Relaxed surfaces of Ag3LiIn (R-3m)

Miller indices refer to the conventional cell with roughly a = 4.6 Å, c = 28.4 Å. A slab's termination, or an adsorbate's site, needn't be the most stable one. Unless it was free, the lattice is the bulk crystal's, which may come from another functional.

A (10-17) slab (36 Ag, 12 In and 12 Li atoms), relaxed in RPBE:
60
Lattice="4.764 0 0 0 27.3874 0 0 0 23.2025" pbc="T T F"
Li 0 25.807 7.488
Ag 0 10.819 7.723
Li 2.382 12.345 7.737
Ag 2.382 0.068 8.002
In 0 1.744 7.969
Ag 0 13.815 8.179
In 2.382 15.606 8.227
Ag 2.382 3.364 8.421
Ag 0 17.192 8.393
In 0 8.083 8.831
Ag 0 20.314 8.843
In 2.382 21.906 8.778
Ag 0 4.903 8.935
Ag 2.382 6.5 8.946
Ag 2.382 18.716 8.918
Ag 2.382 9.779 9.3
Ag 0 23.5 9.317
Li 2.382 25.121 9.552
Ag 0 26.88 9.98
Li 0 11.784 10.059
Ag 2.382 13.585 10.319
Li 2.382 1.26 10.362
Li 0 15.252 10.578
Ag 0 2.648 10.828
Ag 2.382 16.668 11.146
In 2.382 4.575 11.199
In 0 18.418 11.164
Ag 0 6.333 11.579
Ag 2.382 7.893 11.601
Ag 0 9.453 11.623
Ag 2.382 20.034 11.613
Ag 0 21.587 11.601
Ag 2.382 23.139 11.59
In 2.382 11.211 12.003
In 0 24.755 12.038
Ag 2.382 26.505 12.057
Ag 0 13.137 12.375
Li 0 0.534 12.625
Li 2.382 14.526 12.84
Ag 2.382 2.201 12.883
Li 0 4.002 13.143
Ag 0 16.293 13.222
Li 2.382 18.052 13.65
Ag 2.382 6.006 13.903
Ag 0 19.673 13.885
Ag 2.382 9.285 14.257
Ag 0 10.883 14.268
Ag 2.382 24.457 14.284
In 0 7.703 14.372
In 2.382 21.267 14.424
Ag 0 22.859 14.36
Ag 2.382 12.422 14.782
Ag 0 25.981 14.81
In 2.382 0.18 14.975
Ag 0 1.971 15.023
In 0 14.042 15.233
Ag 2.382 15.718 15.201
Li 2.382 3.441 15.466
Ag 0 4.967 15.48
Li 0 17.366 15.715

A (10-17) slab with OH added as an adsorbate (72 Ag, 1 H, 24 In, 24 Li and 1 O atoms), relaxed in RPBE with the first 62 atoms held:
122
Lattice="9.528 0 0 0 27.3874 0 0 0 23.2025" pbc="T T F"
Li 0 25.807 6.238
Li 4.764 25.807 6.238
Ag 0 10.819 6.473
Ag 4.764 10.819 6.473
Li 2.382 12.345 6.487
Li 7.146 12.345 6.487
In 0 1.744 6.719
In 4.764 1.744 6.719
Ag 2.382 0.068 6.752
Ag 7.146 0.068 6.752
Ag 0 13.815 6.929
Ag 4.764 13.815 6.929
In 2.382 15.606 6.977
In 7.146 15.606 6.977
Ag 0 17.192 7.143
Ag 4.764 17.192 7.143
Ag 2.382 3.364 7.171
Ag 7.146 3.364 7.171
In 2.382 21.906 7.528
In 7.146 21.906 7.528
In 0 8.083 7.581
In 4.764 8.083 7.581
Ag 0 20.314 7.593
Ag 4.764 20.314 7.593
Ag 0 4.903 7.685
Ag 4.764 4.903 7.685
Ag 2.382 6.5 7.696
Ag 7.146 6.5 7.696
Ag 2.382 18.716 7.668
Ag 7.146 18.716 7.668
Ag 2.382 9.779 8.05
Ag 7.146 9.779 8.05
Ag 0 23.5 8.067
Ag 4.764 23.5 8.067
Li 2.382 25.121 8.302
Li 7.146 25.121 8.302
Ag 0 26.88 8.73
Ag 4.764 26.88 8.73
Li 0 11.784 8.809
Li 4.764 11.784 8.809
Li 2.382 1.26 9.112
Li 7.146 1.26 9.112
Ag 2.382 13.585 9.069
Ag 7.146 13.585 9.069
Li 0 15.252 9.328
Li 4.764 15.252 9.328
Ag 0 2.648 9.578
Ag 4.764 2.648 9.578
In 2.382 4.575 9.949
In 7.146 4.575 9.949
Ag 2.382 16.668 9.896
Ag 7.146 16.668 9.896
In 0 18.418 9.914
In 4.764 18.418 9.914
Ag 0 6.333 10.329
Ag 4.764 6.333 10.329
Ag 2.382 7.893 10.351
Ag 7.146 7.893 10.351
Ag 2.382 20.034 10.363
Ag 7.146 20.034 10.363
Ag 0 21.587 10.351
Ag 4.764 21.587 10.351
Ag 4.769 9.434 10.341
Ag 9.523 9.434 10.341
Ag 7.146 23.133 10.331
Ag 2.382 23.156 10.268
In 2.382 11.181 10.669
In 7.146 11.213 10.723
In 4.768 24.789 10.763
In 9.524 24.789 10.763
Ag 2.382 26.552 10.795
Ag 7.146 26.554 10.802
Ag 0.076 13.165 11.137
Ag 4.688 13.165 11.137
Li 0.001 0.559 11.378
Li 4.763 0.559 11.378
Ag 2.382 2.227 11.63
Ag 7.146 2.221 11.626
Li 7.146 14.427 11.634
Li 2.382 14.683 11.832
Li 4.769 3.997 11.899
Li 9.523 3.997 11.899
Ag 4.929 16.269 11.917
Ag 9.363 16.269 11.917
Li 7.146 18.134 12.434
Ag 2.382 5.961 12.641
Ag 7.146 5.961 12.645
Li 2.382 18.076 12.56
Ag 4.804 19.772 12.57
Ag 9.488 19.772 12.57
Ag 7.146 9.243 12.978
Ag 2.382 9.277 12.955
Ag 4.799 10.843 12.959
Ag 9.493 10.843 12.959
In 2.382 21.438 12.985
Ag 2.382 24.529 12.958
Ag 7.146 24.547 13.001
In 0.008 7.675 13.106
In 4.756 7.675 13.106
Ag 4.788 22.96 13.095
Ag 9.504 22.96 13.095
In 7.146 21.352 13.222
Ag 2.382 12.256 13.387
Ag 0.005 26.036 13.546
Ag 4.759 26.036 13.546
Ag 7.146 12.325 13.553
In 2.382 0.222 13.714
In 7.146 0.22 13.716
Ag -0.001 1.974 13.797
Ag 4.765 1.974 13.797
In 4.88 14.028 13.942
In 9.412 14.028 13.942
Ag 7.146 15.831 13.941
Li 2.382 3.431 14.23
Li 7.146 3.431 14.229
Ag 0.006 4.955 14.238
Ag 4.758 4.955 14.238
O 2.382 17.801 14.488
Li 0.735 16.937 14.564
Li 4.029 16.937 14.564
H 2.382 18.695 14.868
Ag 2.382 14.48 15.121

A (10-17) slab with OH added as an adsorbate (72 Ag, 1 H, 24 In, 24 Li and 1 O atoms), relaxed in RPBE with the first 62 atoms held:
122
Lattice="9.528 0 0 0 27.3874 0 0 0 23.2025" pbc="T T F"
Li 0 25.807 6.238
Li 4.764 25.807 6.238
Ag 0 10.819 6.473
Ag 4.764 10.819 6.473
Li 2.382 12.345 6.487
Li 7.146 12.345 6.487
In 0 1.744 6.719
In 4.764 1.744 6.719
Ag 2.382 0.068 6.752
Ag 7.146 0.068 6.752
Ag 0 13.815 6.929
Ag 4.764 13.815 6.929
In 2.382 15.606 6.977
In 7.146 15.606 6.977
Ag 0 17.192 7.143
Ag 4.764 17.192 7.143
Ag 2.382 3.364 7.171
Ag 7.146 3.364 7.171
In 2.382 21.906 7.528
In 7.146 21.906 7.528
In 0 8.083 7.581
In 4.764 8.083 7.581
Ag 0 20.314 7.593
Ag 4.764 20.314 7.593
Ag 0 4.903 7.685
Ag 4.764 4.903 7.685
Ag 2.382 6.5 7.696
Ag 7.146 6.5 7.696
Ag 2.382 18.716 7.668
Ag 7.146 18.716 7.668
Ag 2.382 9.779 8.05
Ag 7.146 9.779 8.05
Ag 0 23.5 8.067
Ag 4.764 23.5 8.067
Li 2.382 25.121 8.302
Li 7.146 25.121 8.302
Ag 0 26.88 8.73
Ag 4.764 26.88 8.73
Li 0 11.784 8.809
Li 4.764 11.784 8.809
Li 2.382 1.26 9.112
Li 7.146 1.26 9.112
Ag 2.382 13.585 9.069
Ag 7.146 13.585 9.069
Li 0 15.252 9.328
Li 4.764 15.252 9.328
Ag 0 2.648 9.578
Ag 4.764 2.648 9.578
In 2.382 4.575 9.949
In 7.146 4.575 9.949
Ag 2.382 16.668 9.896
Ag 7.146 16.668 9.896
In 0 18.418 9.914
In 4.764 18.418 9.914
Ag 0 6.333 10.329
Ag 4.764 6.333 10.329
Ag 2.382 7.893 10.351
Ag 7.146 7.893 10.351
Ag 2.382 20.034 10.363
Ag 7.146 20.034 10.363
Ag 0 21.587 10.351
Ag 4.764 21.587 10.351
Ag 2.384 23.176 10.246
Ag 7.145 23.138 10.341
Ag 4.759 9.441 10.382
Ag 9.526 9.45 10.375
In 2.388 11.221 10.731
In 7.141 11.207 10.703
In 0.007 24.794 10.778
In 4.781 24.803 10.756
Ag 2.392 26.566 10.804
Ag 7.155 26.567 10.807
Ag 9.506 13.117 11.118
Ag 4.735 13.16 11.106
Li 0.03 0.563 11.387
Li 4.792 0.569 11.383
Ag 2.42 2.228 11.627
Ag 7.188 2.222 11.627
Li 2.379 14.536 11.583
Li 7.126 14.499 11.575
Li 0.045 3.993 11.896
Li 4.81 3.987 11.899
Ag 9.484 16.154 11.855
Ag 4.781 16.293 11.978
Li 7.222 18.026 12.369
Ag 2.577 5.984 12.648
Ag 7.348 5.98 12.642
Ag 4.897 19.62 12.618
Ag 0.084 19.865 12.618
Li 2.389 18.062 12.718
In 2.617 21.51 12.906
Ag 2.624 9.297 12.962
Ag 7.374 9.302 12.956
Ag 0.239 10.868 13.029
Ag 4.997 10.901 13.008
Ag 2.529 24.559 12.965
Ag 7.335 24.588 13.011
In 0.216 7.704 13.11
In 4.986 7.695 13.114
Ag 0.128 22.926 13.077
Ag 4.982 23.051 13.113
In 7.217 21.325 13.198
Ag 2.611 12.39 13.529
Ag 7.399 12.369 13.511
Ag 0.177 26.055 13.569
Ag 4.922 26.06 13.554
In 2.542 0.246 13.737
In 7.308 0.241 13.736
Ag 0.158 1.99 13.804
Ag 4.923 1.985 13.809
In 0.174 14.022 13.949
Ag 7.345 15.699 13.949
In 5.052 13.967 13.976
Ag 2.656 15.423 14.066
Li 2.552 3.446 14.226
Li 7.318 3.451 14.219
Ag 0.195 4.978 14.223
Ag 4.95 4.97 14.227
O 1.393 18.423 14.277
Li 5.024 17.287 14.491
Li 0.161 17.157 14.588
H 1.722 19.094 14.892

A (10-17) slab (72 Ag, 24 In and 24 Li atoms), relaxed in RPBE with the first 62 atoms held:
120
Lattice="9.528 0 0 0 27.3874 0 0 0 23.2025" pbc="T T F"
Li 0 25.807 6.238
Li 4.764 25.807 6.238
Ag 0 10.819 6.473
Ag 4.764 10.819 6.473
Li 2.382 12.345 6.487
Li 7.146 12.345 6.487
In 0 1.744 6.719
In 4.764 1.744 6.719
Ag 2.382 0.068 6.752
Ag 7.146 0.068 6.752
Ag 0 13.815 6.929
Ag 4.764 13.815 6.929
In 2.382 15.606 6.977
In 7.146 15.606 6.977
Ag 0 17.192 7.143
Ag 4.764 17.192 7.143
Ag 2.382 3.364 7.171
Ag 7.146 3.364 7.171
In 2.382 21.906 7.528
In 7.146 21.906 7.528
In 0 8.083 7.581
In 4.764 8.083 7.581
Ag 0 20.314 7.593
Ag 4.764 20.314 7.593
Ag 0 4.903 7.685
Ag 4.764 4.903 7.685
Ag 2.382 6.5 7.696
Ag 7.146 6.5 7.696
Ag 2.382 18.716 7.668
Ag 7.146 18.716 7.668
Ag 2.382 9.779 8.05
Ag 7.146 9.779 8.05
Ag 0 23.5 8.067
Ag 4.764 23.5 8.067
Li 2.382 25.121 8.302
Li 7.146 25.121 8.302
Ag 0 26.88 8.73
Ag 4.764 26.88 8.73
Li 0 11.784 8.809
Li 4.764 11.784 8.809
Li 2.382 1.26 9.112
Li 7.146 1.26 9.112
Ag 2.382 13.585 9.069
Ag 7.146 13.585 9.069
Li 0 15.252 9.328
Li 4.764 15.252 9.328
Ag 0 2.648 9.578
Ag 4.764 2.648 9.578
In 2.382 4.575 9.949
In 7.146 4.575 9.949
Ag 2.382 16.668 9.896
Ag 7.146 16.668 9.896
In 0 18.418 9.914
In 4.764 18.418 9.914
Ag 0 6.333 10.329
Ag 4.764 6.333 10.329
Ag 2.382 7.893 10.351
Ag 7.146 7.893 10.351
Ag 2.382 20.034 10.363
Ag 7.146 20.034 10.363
Ag 0 21.587 10.351
Ag 4.764 21.587 10.351
Ag 2.382 23.132 10.328
Ag 7.146 23.132 10.329
Ag 0 9.441 10.388
Ag 4.764 9.441 10.388
In 2.382 11.229 10.738
In 7.146 11.23 10.739
In 0 24.782 10.766
In 4.764 24.782 10.766
Ag 2.382 26.542 10.815
Ag 7.146 26.542 10.815
Ag 0 13.176 11.117
Ag 4.764 13.176 11.117
Li 0 0.554 11.377
Li 4.764 0.554 11.377
Ag 2.382 2.216 11.632
Ag 7.146 2.215 11.632
Li 2.382 14.549 11.591
Li 7.146 14.548 11.59
Li 0 3.99 11.895
Li 4.764 3.99 11.895
Ag 4.766 16.305 11.961
Ag 9.526 16.305 11.961
Li 2.382 18.041 12.396
Li 7.146 18.043 12.394
Ag 2.382 5.976 12.638
Ag 7.146 5.976 12.639
Ag 0 19.652 12.623
Ag 4.764 19.652 12.623
Ag 2.382 9.312 12.963
Ag 7.146 9.313 12.963
Ag 0 10.917 13.004
Ag 4.764 10.917 13.004
Ag 2.382 24.491 13.003
Ag 7.146 24.491 13.004
In 0 7.706 13.134
In 4.764 7.706 13.134
Ag 0 22.9 13.069
Ag 4.764 22.9 13.069
In 2.382 21.272 13.174
In 7.146 21.271 13.175
Ag 2.382 12.442 13.528
Ag 7.146 12.441 13.529
Ag 0 26.009 13.538
Ag 4.764 26.009 13.538
In 2.382 0.206 13.725
In 7.146 0.207 13.725
Ag 0 1.972 13.794
Ag 4.764 1.972 13.794
In 0 14.071 13.971
In 4.764 14.071 13.971
Ag 2.382 15.719 13.977
Ag 7.146 15.717 13.974
Li 2.382 3.438 14.22
Li 7.146 3.439 14.219
Ag 0 4.967 14.226
Ag 4.764 4.967 14.226
Li 0.002 17.36 14.47
Li 4.762 17.36 14.47

A (10-17) slab with O2H added as an adsorbate (72 Ag, 1 H, 24 In, 24 Li and 2 O atoms), relaxed in RPBE with the first 62 atoms held:
123
Lattice="9.528 0 0 0 27.3874 0 0 0 23.2025" pbc="T T F"
Li 0 25.807 6.238
Li 4.764 25.807 6.238
Ag 0 10.819 6.473
Ag 4.764 10.819 6.473
Li 2.382 12.345 6.487
Li 7.146 12.345 6.487
In 0 1.744 6.719
In 4.764 1.744 6.719
Ag 2.382 0.068 6.752
Ag 7.146 0.068 6.752
Ag 0 13.815 6.929
Ag 4.764 13.815 6.929
In 2.382 15.606 6.977
In 7.146 15.606 6.977
Ag 0 17.192 7.143
Ag 4.764 17.192 7.143
Ag 2.382 3.364 7.171
Ag 7.146 3.364 7.171
In 2.382 21.906 7.528
In 7.146 21.906 7.528
In 0 8.083 7.581
In 4.764 8.083 7.581
Ag 0 20.314 7.593
Ag 4.764 20.314 7.593
Ag 0 4.903 7.685
Ag 4.764 4.903 7.685
Ag 2.382 6.5 7.696
Ag 7.146 6.5 7.696
Ag 2.382 18.716 7.668
Ag 7.146 18.716 7.668
Ag 2.382 9.779 8.05
Ag 7.146 9.779 8.05
Ag 0 23.5 8.067
Ag 4.764 23.5 8.067
Li 2.382 25.121 8.302
Li 7.146 25.121 8.302
Ag 0 26.88 8.73
Ag 4.764 26.88 8.73
Li 0 11.784 8.809
Li 4.764 11.784 8.809
Li 2.382 1.26 9.112
Li 7.146 1.26 9.112
Ag 2.382 13.585 9.069
Ag 7.146 13.585 9.069
Li 0 15.252 9.328
Li 4.764 15.252 9.328
Ag 0 2.648 9.578
Ag 4.764 2.648 9.578
In 2.382 4.575 9.949
In 7.146 4.575 9.949
Ag 2.382 16.668 9.896
Ag 7.146 16.668 9.896
In 0 18.418 9.914
In 4.764 18.418 9.914
Ag 0 6.333 10.329
Ag 4.764 6.333 10.329
Ag 2.382 7.893 10.351
Ag 7.146 7.893 10.351
Ag 2.382 20.034 10.363
Ag 7.146 20.034 10.363
Ag 0 21.587 10.351
Ag 4.764 21.587 10.351
Ag -0.001 9.439 10.343
Ag 4.765 9.439 10.345
Ag 2.382 23.147 10.32
Ag 7.146 23.124 10.328
In 7.147 11.238 10.749
In 2.384 11.219 10.777
In 4.772 24.77 10.767
In 9.522 24.772 10.765
Ag 2.383 26.527 10.805
Ag 7.147 26.537 10.816
Ag 0.037 13.16 11.057
Ag 4.727 13.16 11.056
Li 0.006 0.551 11.366
Li 4.761 0.551 11.367
Ag 2.384 2.224 11.634
Ag 7.149 2.213 11.622
Li 7.148 14.432 11.592
Li 2.384 14.568 11.662
Li 4.771 4 11.896
Li 9.527 4 11.896
Ag 4.899 16.211 11.938
Ag 9.399 16.217 11.937
Li 7.15 18.109 12.429
Ag 0.023 19.808 12.537
Ag 4.751 19.81 12.539
Ag 2.396 5.961 12.641
Ag 7.16 5.977 12.642
Li 2.389 17.882 12.606
Ag 2.4 9.303 13.006
Ag 7.163 9.294 12.968
Ag 0.043 10.898 12.961
Ag 4.756 10.9 12.963
Ag 2.391 24.52 13.04
Ag 7.153 24.478 12.996
In 0.022 7.703 13.094
In 4.774 7.702 13.093
Ag 0.035 22.906 13.077
Ag 4.744 22.904 13.081
In 7.153 21.327 13.211
Ag 4.786 26.016 13.526
Ag 9.524 26.015 13.525
Ag 7.164 12.293 13.605
Ag 2.397 12.485 13.603
In 2.386 21.322 13.551
In 2.391 0.204 13.702
In 7.155 0.214 13.717
Ag 0.009 1.97 13.777
Ag 4.774 1.97 13.777
In 4.831 13.951 13.909
In 9.492 13.958 13.906
Ag 7.158 15.646 13.89
Li 2.393 3.436 14.215
Li 7.157 3.437 14.213
Ag 0.018 4.98 14.228
Ag 4.772 4.98 14.228
Ag 2.401 15.436 14.251
O 2.388 17.576 14.383
Li 1.183 18.721 15.113
Li 3.576 18.723 15.132
O 2.378 20.12 15.64
H 2.369 20.771 16.356

A (10-17) slab with O2H added as an adsorbate (72 Ag, 1 H, 24 In, 24 Li and 2 O atoms), relaxed in RPBE with the first 62 atoms held:
123
Lattice="9.528 0 0 0 27.3874 0 0 0 23.2025" pbc="T T F"
Li 0 25.807 6.238
Li 4.764 25.807 6.238
Ag 0 10.819 6.473
Ag 4.764 10.819 6.473
Li 2.382 12.345 6.487
Li 7.146 12.345 6.487
In 0 1.744 6.719
In 4.764 1.744 6.719
Ag 2.382 0.068 6.752
Ag 7.146 0.068 6.752
Ag 0 13.815 6.929
Ag 4.764 13.815 6.929
In 2.382 15.606 6.977
In 7.146 15.606 6.977
Ag 0 17.192 7.143
Ag 4.764 17.192 7.143
Ag 2.382 3.364 7.171
Ag 7.146 3.364 7.171
In 2.382 21.906 7.528
In 7.146 21.906 7.528
In 0 8.083 7.581
In 4.764 8.083 7.581
Ag 0 20.314 7.593
Ag 4.764 20.314 7.593
Ag 0 4.903 7.685
Ag 4.764 4.903 7.685
Ag 2.382 6.5 7.696
Ag 7.146 6.5 7.696
Ag 2.382 18.716 7.668
Ag 7.146 18.716 7.668
Ag 2.382 9.779 8.05
Ag 7.146 9.779 8.05
Ag 0 23.5 8.067
Ag 4.764 23.5 8.067
Li 2.382 25.121 8.302
Li 7.146 25.121 8.302
Ag 0 26.88 8.73
Ag 4.764 26.88 8.73
Li 0 11.784 8.809
Li 4.764 11.784 8.809
Li 2.382 1.26 9.112
Li 7.146 1.26 9.112
Ag 2.382 13.585 9.069
Ag 7.146 13.585 9.069
Li 0 15.252 9.328
Li 4.764 15.252 9.328
Ag 0 2.648 9.578
Ag 4.764 2.648 9.578
In 2.382 4.575 9.949
In 7.146 4.575 9.949
Ag 2.382 16.668 9.896
Ag 7.146 16.668 9.896
In 0 18.418 9.914
In 4.764 18.418 9.914
Ag 0 6.333 10.329
Ag 4.764 6.333 10.329
Ag 2.382 7.893 10.351
Ag 7.146 7.893 10.351
Ag 2.382 20.034 10.363
Ag 7.146 20.034 10.363
Ag 0 21.587 10.351
Ag 4.764 21.587 10.351
Ag 2.385 23.143 10.325
Ag 7.145 23.169 10.256
Ag 0.002 9.448 10.377
Ag 4.77 9.438 10.371
In 2.388 11.204 10.703
In 7.142 11.218 10.732
In 4.756 24.803 10.759
In 9.526 24.792 10.785
Ag 2.379 26.568 10.803
Ag 7.141 26.57 10.798
Ag 0.024 13.114 11.125
Ag 4.784 13.16 11.103
Li 4.746 0.568 11.383
Li 9.51 0.562 11.39
Ag 2.355 2.224 11.627
Ag 7.121 2.23 11.63
Li 2.397 14.503 11.583
Li 7.152 14.519 11.565
Li 4.732 3.991 11.9
Li 9.496 3.995 11.898
Ag 0.042 16.142 11.878
Ag 4.752 16.295 12.003
Li 2.309 18.017 12.394
Ag 2.227 5.977 12.641
Ag 6.999 5.979 12.646
Ag 4.661 19.591 12.622
Ag 9.517 19.928 12.599
Li 7.125 18.032 12.651
In 6.949 21.483 12.937
Ag 2.204 9.288 12.958
Ag 6.954 9.285 12.966
Ag 4.582 10.886 12.997
Ag 9.336 10.854 13.03
Ag 2.249 24.587 12.999
Ag 7.058 24.568 12.962
In 4.591 7.686 13.117
In 9.36 7.697 13.111
Ag 9.443 22.927 13.089
Ag 4.621 23.075 13.134
In 2.385 21.367 13.171
Ag 2.172 12.337 13.511
Ag 6.964 12.368 13.53
Ag 4.659 26.066 13.562
Ag 9.409 26.053 13.578
In 2.269 0.241 13.733
In 7.04 0.245 13.736
Ag 4.653 1.982 13.806
Ag 9.416 1.991 13.803
In 4.505 13.931 13.981
In 9.402 13.989 13.967
Ag 6.898 15.369 14.036
Ag 2.224 15.675 13.975
O 8.444 18.299 13.996
Li 2.259 3.448 14.22
Li 7.023 3.446 14.227
Ag 4.628 4.966 14.232
Ag 9.385 4.975 14.227
Li 4.582 17.279 14.53
Li 9.367 16.999 14.87
O 8.027 18.428 15.484
H 8.331 19.338 15.664

A (1 0 -1 10) slab (24 Ag, 8 In and 8 Li atoms), relaxed in RPBE with the first 20 atoms held:
40
Lattice="4.764 0 0 0 16.8515 0 0 0 21.7608" pbc="T T F"
In 0 3.41 9.633
Ag 2.382 5.129 9.584
Ag 0 0 9.688
Ag 2.382 1.674 9.704
Li 0 6.721 9.716
Ag 2.382 8.426 9.688
Li 0 10.131 9.66
In 0 13.442 9.744
Ag 2.382 15.177 9.673
Ag 2.382 11.722 9.792
In 2.382 6.777 12.017
Ag 0 8.496 11.969
Li 2.382 13.498 12.045
Ag 0 1.693 12.057
Ag 2.382 3.367 12.073
Ag 0 5.041 12.088
Li 2.382 10.088 12.1
Ag 0 11.793 12.073
In 2.382 16.809 12.128
Ag 0 15.089 12.177
In 2.382 16.758 6.961
Li 2.382 6.913 7.24
Ag 0 1.555 7.325
In 2.382 10.126 7.264
Ag 0 11.782 7.287
Ag 2.382 13.429 7.324
Ag 0 15.108 7.313
Li 2.382 3.346 7.368
Ag 0 5.378 7.49
Ag 0 8.393 7.471
Ag 2.382 11.825 14.289
Ag 2.382 14.841 14.27
Li 0 0.021 14.393
Ag 2.382 1.812 14.436
Ag 2.382 5.111 14.448
Ag 0 6.79 14.437
Ag 2.382 8.437 14.474
In 0 10.093 14.497
Li 0 13.305 14.521
In 0 3.461 14.8

A (1 0 -1 10) slab (24 Ag, 8 In and 8 Li atoms), relaxed in RPBE with the first 20 atoms held:
40
Lattice="4.764 0 0 0 16.8515 0 0 0 21.7608" pbc="T T F"
In 2.382 16.758 5.711
Li 2.382 6.913 5.99
In 2.382 10.126 6.014
Ag 0 11.782 6.037
Ag 0 1.555 6.075
Li 2.382 3.346 6.118
Ag 2.382 13.429 6.074
Ag 0 15.108 6.063
Ag 0 5.378 6.24
Ag 0 8.393 6.221
Ag 2.382 5.129 8.334
Ag 0 0 8.438
In 0 3.41 8.383
Ag 2.382 8.426 8.438
Li 0 10.131 8.41
Ag 2.382 15.177 8.423
Ag 2.382 1.674 8.454
Li 0 6.721 8.466
Ag 2.382 11.722 8.542
In 0 13.442 8.494
Ag 0 8.487 10.626
Ag 2.382 3.5 10.666
Li 2.382 13.376 10.693
Ag 0 5.064 10.83
In 2.382 6.767 10.809
Li 2.382 9.995 10.785
Ag 0 11.636 10.781
In 2.382 16.842 10.905
Ag 0 1.817 10.98
Ag 0 15.041 11.01
Ag 2.382 14.728 12.921
Ag 2.382 11.734 12.979
Li 0 0.025 13.139
Ag 2.382 1.975 13.07
Ag 2.382 5.113 13.221
Ag 0 6.803 13.172
In 0 10.026 13.24
Li 0 13.212 13.231
Ag 2.382 8.421 13.269
In 0 3.543 13.637

A (1 0 -1 10) slab with OH added as an adsorbate (48 Ag, 1 H, 16 In, 16 Li and 1 O atoms), relaxed in RPBE with the first 40 atoms held:
82
Lattice="9.528 0 0 0 16.8515 0 0 0 21.7608" pbc="T T F"
In 2.382 16.758 5.711
In 7.146 16.758 5.711
Li 2.382 6.913 5.99
Li 7.146 6.913 5.99
In 2.382 10.126 6.014
In 7.146 10.126 6.014
Ag 0 11.782 6.037
Ag 4.764 11.782 6.037
Ag 0 1.555 6.075
Ag 4.764 1.555 6.075
Li 2.382 3.346 6.118
Li 7.146 3.346 6.118
Ag 2.382 13.429 6.074
Ag 7.146 13.429 6.074
Ag 0 15.108 6.063
Ag 4.764 15.108 6.063
Ag 0 5.378 6.24
Ag 4.764 5.378 6.24
Ag 0 8.393 6.221
Ag 4.764 8.393 6.221
Ag 2.382 5.129 8.334
Ag 7.146 5.129 8.334
Ag 0 0 8.438
Ag 4.764 0 8.438
In 0 3.41 8.383
In 4.764 3.41 8.383
Ag 2.382 8.426 8.438
Ag 7.146 8.426 8.438
Li 0 10.131 8.41
Li 4.764 10.131 8.41
Ag 2.382 15.177 8.423
Ag 7.146 15.177 8.423
Ag 2.382 1.674 8.454
Ag 7.146 1.674 8.454
Li 0 6.721 8.466
Li 4.764 6.721 8.466
Ag 2.382 11.722 8.542
Ag 7.146 11.722 8.542
In 0 13.442 8.494
In 4.764 13.442 8.494
Ag 4.756 8.513 10.611
Ag 9.524 8.467 10.6
Ag 2.307 3.448 10.674
Ag 7.188 3.475 10.663
Li 7.153 9.99 10.742
Li 2.363 13.388 10.662
Li 7.095 13.436 10.678
Ag 9.524 5.083 10.816
In 2.398 6.758 10.787
In 7.11 6.751 10.793
Li 2.33 10.016 10.776
Ag 4.744 11.608 10.752
In 2.389 0.015 10.923
Ag 4.743 4.974 10.875
Ag 9.46 11.797 10.918
Ag 9.527 15.104 10.896
In 7.102 16.844 10.91
Ag 4.748 1.832 10.972
Ag 4.758 15.038 11.03
Ag 9.488 1.669 11.177
Ag 7.075 11.705 12.881
Ag 2.444 14.718 12.875
Ag 2.237 11.765 12.955
Ag 6.896 14.751 12.969
Li 4.673 0.069 13.148
Ag 2.28 1.954 13.114
Ag 7.039 1.977 13.073
Ag 4.654 6.799 13.142
Ag 2.295 5.113 13.203
Ag 7.006 5.112 13.211
Ag 9.41 6.765 13.183
In 4.642 9.996 13.231
In 9.425 9.959 13.208
Li 4.669 13.134 13.176
Ag 2.268 8.381 13.264
Ag 7.033 8.395 13.256
Li 9.343 16.646 13.524
In 9.422 3.55 13.606
Li 9.432 13.558 13.586
In 4.654 3.477 13.68
O 8.865 15.112 14.451
H 8.577 15.114 15.376

A (1 0 -1 10) slab with OH added as an adsorbate (48 Ag, 1 H, 16 In, 16 Li and 1 O atoms), relaxed in RPBE with the first 40 atoms held:
82
Lattice="9.528 0 0 0 16.8515 0 0 0 21.7608" pbc="T T F"
In 2.382 16.758 5.711
In 7.146 16.758 5.711
Li 2.382 6.913 5.99
Li 7.146 6.913 5.99
In 2.382 10.126 6.014
In 7.146 10.126 6.014
Ag 0 11.782 6.037
Ag 4.764 11.782 6.037
Ag 0 1.555 6.075
Ag 4.764 1.555 6.075
Li 2.382 3.346 6.118
Li 7.146 3.346 6.118
Ag 2.382 13.429 6.074
Ag 7.146 13.429 6.074
Ag 0 15.108 6.063
Ag 4.764 15.108 6.063
Ag 0 5.378 6.24
Ag 4.764 5.378 6.24
Ag 0 8.393 6.221
Ag 4.764 8.393 6.221
Ag 2.382 5.129 8.334
Ag 7.146 5.129 8.334
Ag 0 0 8.438
Ag 4.764 0 8.438
In 0 3.41 8.383
In 4.764 3.41 8.383
Ag 2.382 8.426 8.438
Ag 7.146 8.426 8.438
Li 0 10.131 8.41
Li 4.764 10.131 8.41
Ag 2.382 15.177 8.423
Ag 7.146 15.177 8.423
Ag 2.382 1.674 8.454
Ag 7.146 1.674 8.454
Li 0 6.721 8.466
Li 4.764 6.721 8.466
Ag 2.382 11.722 8.542
Ag 7.146 11.722 8.542
In 0 13.442 8.494
In 4.764 13.442 8.494
Ag 0 8.474 10.594
Ag 4.764 8.503 10.611
Ag 2.34 3.467 10.666
Ag 7.188 3.467 10.666
Li 2.405 13.414 10.668
Li 7.123 13.414 10.668
Ag 0 5.065 10.821
In 2.4 6.755 10.79
In 7.128 6.755 10.79
Li 2.354 10.001 10.759
Li 7.174 10.001 10.759
Ag 4.764 11.608 10.753
In 2.392 0.004 10.927
In 7.136 0.004 10.927
Ag 4.764 4.99 10.871
Ag 0 11.801 10.915
Ag 0 15.092 10.888
Ag 4.764 1.819 10.976
Ag 4.764 15.06 11.029
Ag 0 1.702 11.153
Ag 2.353 11.736 12.914
Ag 7.175 11.736 12.914
Ag 2.51 14.719 12.922
Ag 7.018 14.719 12.922
Ag 2.387 1.973 13.091
Ag 7.141 1.973 13.091
Li 4.764 0.072 13.159
Ag 2.405 5.116 13.209
Ag 7.123 5.116 13.209
Ag 0 6.77 13.174
Ag 4.764 6.798 13.152
In 0 9.962 13.202
In 4.764 9.995 13.229
Li 4.764 13.148 13.182
Ag 2.382 8.392 13.259
Ag 7.146 8.392 13.259
Li 0 16.672 13.488
In 0 3.55 13.616
Li 0 13.517 13.581
In 4.764 3.488 13.676
O 0 15.127 14.465
H 0 15.151 15.434
